Relaxed structures from a DFT study of AlN (P63mc); wurtzite structure, in biaxial tension in (11-20)

They can include metastable forms, forms that only their symmetry keeps from distorting, and reference structures, such as a clean host or a free molecule. Many lattices were held, and may come from another functional.

The crystal (AlN), relaxed in r2SCAN with its biaxial tensile strain held at 0.8% and its other strains free:
{"group": "Cmc2_1", "cell": {"a": 3.091, "b": 5.421, "c": 5.015}, "sites": [["Al", "4a", 0, 0.1663, 0.0017], ["N", "4a", 0, 0.1656, 0.6213]]}

The crystal (AlN), relaxed in r2SCAN with its biaxial tensile strain held at 2% and its other strains free:
{"group": "Cmc2_1", "cell": {"a": 3.073, "b": 5.485, "c": 5.075}, "sites": [["Al", "4a", 0, 0.3341, 0.501], ["N", "4a", 0, 0.3359, 0.122]]}

The crystal (AlN), relaxed in r2SCAN with its biaxial tensile strain held at 4% and its other strains free:
{"group": "Cmc2_1", "cell": {"a": 3.048, "b": 5.593, "c": 5.174}, "sites": [["Al", "4a", 0, 0.1655, 0.0002], ["N", "4a", 0, 0.1623, 0.6228]]}

The crystal (AlN), relaxed in r2SCAN with its biaxial tensile strain held at 6% and its other strains free:
{"group": "Cmc2_1", "cell": {"a": 3.03, "b": 5.7, "c": 5.274}, "sites": [["Al", "4a", 0, 0.1655, 0.9998], ["N", "4a", 0, 0.1609, 0.6232]]}

The crystal (AlN), relaxed in r2SCAN with its biaxial tensile strain held at 8% and its other strains free:
{"group": "Cmc2_1", "cell": {"a": 3.016, "b": 5.808, "c": 5.373}, "sites": [["Al", "4a", 0, 0.1657, 0.9996], ["N", "4a", 0, 0.1602, 0.6234]]}

The crystal (AlN), relaxed in r2SCAN with its biaxial tensile strain held at 10% and its other strains free:
{"group": "Cmc2_1", "cell": {"a": 3.006, "b": 5.916, "c": 5.473}, "sites": [["Al", "4a", 0, 0.3335, 0.4999], ["N", "4a", 0, 0.3401, 0.1231]]}

The crystal (AlN), relaxed in r2SCAN with its biaxial tensile strain held at 12% and its other strains free:
{"group": "Cmc2_1", "cell": {"a": 2.999, "b": 6.023, "c": 5.572}, "sites": [["Al", "4a", 0, 0.1679, 0.0004], ["N", "4a", 0, 0.1603, 0.6226]]}

The crystal (AlN), relaxed in r2SCAN with its biaxial tensile strain held at 14% and its other strains free:
{"group": "Cmc2_1", "cell": {"a": 2.996, "b": 6.131, "c": 5.672}, "sites": [["Al", "4a", 0, 0.17, 0.0012], ["N", "4a", 0, 0.1613, 0.6218]]}

The crystal (AlN), relaxed in r2SCAN with its biaxial tensile strain held at 18% and its other strains free:
{"group": "Cmc2_1", "cell": {"a": 2.998, "b": 6.346, "c": 5.871}, "sites": [["Al", "4a", 0, 0.3229, 0.5032], ["N", "4a", 0, 0.3343, 0.1198]]}

The crystal (AlN), relaxed in r2SCAN with its biaxial tensile strain held at 20% and its other strains free:
{"group": "Cmc2_1", "cell": {"a": 3.041, "b": 6.453, "c": 5.97}, "sites": [["Al", "4a", 0, 0.249, 0.9745], ["N", "4a", 0, 0.2494, 0.6485]]}

The crystal (AlN), relaxed in r2SCAN with its biaxial tensile strain held at 16% and its other strains free:
{"group": "Cmc2_1", "cell": {"a": 2.996, "b": 6.238, "c": 5.771}, "sites": [["Al", "4a", 0, 0.3259, 0.501], ["N", "4a", 0, 0.336, 0.122]]}

The crystal (AlN), relaxed in PBEsol with its biaxial tensile strain held at 0.8% and its other strains free:
{"group": "Cmc2_1", "cell": {"a": 3.099, "b": 5.437, "c": 5.024}, "sites": [["Al", "4a", 0, 0.3337, 0.5019], ["N", "4a", 0, 0.3345, 0.1211]]}

The crystal (AlN), relaxed in PBEsol with its biaxial tensile strain held at 2% and its other strains free:
{"group": "Cmc2_1", "cell": {"a": 3.079, "b": 5.502, "c": 5.084}, "sites": [["Al", "4a", 0, 0.3342, 0.5011], ["N", "4a", 0, 0.3361, 0.1219]]}

The crystal (AlN), relaxed in PBEsol with its biaxial tensile strain held at 4% and its other strains free:
{"group": "Cmc2_1", "cell": {"a": 3.053, "b": 5.61, "c": 5.184}, "sites": [["Al", "4a", 0, 0.1653, 0.0002], ["N", "4a", 0, 0.1619, 0.6228]]}

The crystal (AlN), relaxed in PBEsol with its biaxial tensile strain held at 6% and its other strains free:
{"group": "Cmc2_1", "cell": {"a": 3.032, "b": 5.718, "c": 5.284}, "sites": [["Al", "4a", 0, 0.1652, 0.9996], ["N", "4a", 0, 0.1604, 0.6234]]}

The crystal (AlN), relaxed in PBEsol with its biaxial tensile strain held at 8% and its other strains free:
{"group": "Cmc2_1", "cell": {"a": 3.017, "b": 5.826, "c": 5.383}, "sites": [["Al", "4a", 0, 0.1654, 0.9994], ["N", "4a", 0, 0.1596, 0.6236]]}

The crystal (AlN), relaxed in PBEsol with its biaxial tensile strain held at 10% and its other strains free:
{"group": "Cmc2_1", "cell": {"a": 3.006, "b": 5.934, "c": 5.483}, "sites": [["Al", "4a", 0, 0.1661, 0.9995], ["N", "4a", 0, 0.1593, 0.6235]]}

The crystal (AlN), relaxed in PBEsol with its biaxial tensile strain held at 12% and its other strains free:
{"group": "Cmc2_1", "cell": {"a": 2.999, "b": 6.041, "c": 5.583}, "sites": [["Al", "4a", 0, 0.1673, 0], ["N", "4a", 0, 0.1595, 0.623]]}

The crystal (AlN), relaxed in PBEsol with its biaxial tensile strain held at 14% and its other strains free:
{"group": "Cmc2_1", "cell": {"a": 2.995, "b": 6.149, "c": 5.682}, "sites": [["Al", "4a", 0, 0.3307, 0.5007], ["N", "4a", 0, 0.3396, 0.1223]]}

The crystal (AlN), relaxed in PBEsol with its biaxial tensile strain held at 20% and its other strains free:
{"group": "Cmc2_1", "cell": {"a": 3.05, "b": 6.473, "c": 5.981}, "sites": [["Al", "4a", 0, 0.249, 0.9738], ["N", "4a", 0, 0.2485, 0.6492]]}

The crystal (AlN), relaxed in PBEsol with its biaxial tensile strain held at 16% and its other strains free:
{"group": "Cmc2_1", "cell": {"a": 2.994, "b": 6.257, "c": 5.782}, "sites": [["Al", "4a", 0, 0.1727, 0.0009], ["N", "4a", 0, 0.1626, 0.6221]]}

The crystal (AlN), relaxed in PBEsol with its biaxial tensile strain held at 19% and its other strains free:
{"group": "Cmc2_1", "cell": {"a": 3.058, "b": 6.419, "c": 5.932}, "sites": [["Al", "4a", 0, 0.2514, 0.4741], ["N", "4a", 0, 0.2519, 0.1489]]}

The crystal (AlN), relaxed in PBEsol with its biaxial tensile strain held at 18.5% and its other strains free:
{"group": "Cmc2_1", "cell": {"a": 2.999, "b": 6.392, "c": 5.907}, "sites": [["Al", "4a", 0, 0.3228, 0.5028], ["N", "4a", 0, 0.3348, 0.1202]]}

The crystal (AlN), relaxed in PBEsol with its biaxial tensile strain held at 17.03% and its other strains free:
{"group": "Cmc2_1", "cell": {"a": 2.996, "b": 6.313, "c": 5.833}, "sites": [["Al", "4a", 0, 0.3247, 0.5006], ["N", "4a", 0, 0.3356, 0.1224]]}

The crystal (AlN), relaxed in PBEsol with its biaxial tensile strain held at 18% and its other strains free:
{"group": "Cmc2_1", "cell": {"a": 2.999, "b": 6.365, "c": 5.882}, "sites": [["Al", "4a", 0, 0.3218, 0.5002], ["N", "4a", 0, 0.3334, 0.1228]]}

The crystal (AlN), relaxed in RPBE with its biaxial tensile strain held at 0.8% and its other strains free:
{"group": "Cmc2_1", "cell": {"a": 3.132, "b": 5.492, "c": 5.085}, "sites": [["Al", "4a", 0, 0.1663, 0.0017], ["N", "4a", 0, 0.1656, 0.6213]]}

The crystal (AlN), relaxed in RPBE with its biaxial tensile strain held at 2% and its other strains free:
{"group": "Cmc2_1", "cell": {"a": 3.113, "b": 5.558, "c": 5.146}, "sites": [["Al", "4a", 0, 0.166, 0.001], ["N", "4a", 0, 0.1641, 0.622]]}

The crystal (AlN), relaxed in RPBE with its biaxial tensile strain held at 4% and its other strains free:
{"group": "Cmc2_1", "cell": {"a": 3.09, "b": 5.667, "c": 5.247}, "sites": [["Al", "4a", 0, 0.3343, 0.5003], ["N", "4a", 0, 0.3378, 0.1227]]}

The crystal (AlN), relaxed in RPBE with its biaxial tensile strain held at 6% and its other strains free:
{"group": "Cmc2_1", "cell": {"a": 3.07, "b": 5.776, "c": 5.347}, "sites": [["Al", "4a", 0, 0.1658, 0.9998], ["N", "4a", 0, 0.1609, 0.6232]]}

The crystal (AlN), relaxed in RPBE with its biaxial tensile strain held at 8% and its other strains free:
{"group": "Cmc2_1", "cell": {"a": 3.057, "b": 5.884, "c": 5.448}, "sites": [["Al", "4a", 0, 0.3338, 0.4998], ["N", "4a", 0, 0.3399, 0.1232]]}

The crystal (AlN), relaxed in RPBE with its biaxial tensile strain held at 10% and its other strains free:
{"group": "Cmc2_1", "cell": {"a": 3.048, "b": 5.993, "c": 5.549}, "sites": [["Al", "4a", 0, 0.1672, 0.0002], ["N", "4a", 0, 0.1601, 0.6228]]}

The crystal (AlN), relaxed in RPBE with its biaxial tensile strain held at 12% and its other strains free:
{"group": "Cmc2_1", "cell": {"a": 3.042, "b": 6.102, "c": 5.65}, "sites": [["Al", "4a", 0, 0.1689, 0.0008], ["N", "4a", 0, 0.1605, 0.6222]]}

The crystal (AlN), relaxed in RPBE with its biaxial tensile strain held at 14% and its other strains free:
{"group": "Cmc2_1", "cell": {"a": 3.039, "b": 6.211, "c": 5.751}, "sites": [["Al", "4a", 0, 0.3287, 0.5017], ["N", "4a", 0, 0.3383, 0.1213]]}

The crystal (AlN), relaxed in RPBE with its biaxial tensile strain held at 18% and its other strains free:
{"group": "Cmc2_1", "cell": {"a": 3.094, "b": 6.429, "c": 5.953}, "sites": [["Al", "4a", 0, 0.2494, 0.975], ["N", "4a", 0, 0.249, 0.648]]}

The crystal (AlN), relaxed in RPBE with its biaxial tensile strain held at 17% and its other strains free:
{"group": "Cmc2_1", "cell": {"a": 3.041, "b": 6.375, "c": 5.902}, "sites": [["Al", "4a", 0, 0.3229, 0.5031], ["N", "4a", 0, 0.3348, 0.1199]]}

The crystal (AlN), relaxed in RPBE with its biaxial tensile strain held at 16% and its other strains free:
{"group": "Cmc2_1", "cell": {"a": 3.04, "b": 6.32, "c": 5.852}, "sites": [["Al", "4a", 0, 0.176, 0.0013], ["N", "4a", 0, 0.1649, 0.6217]]}
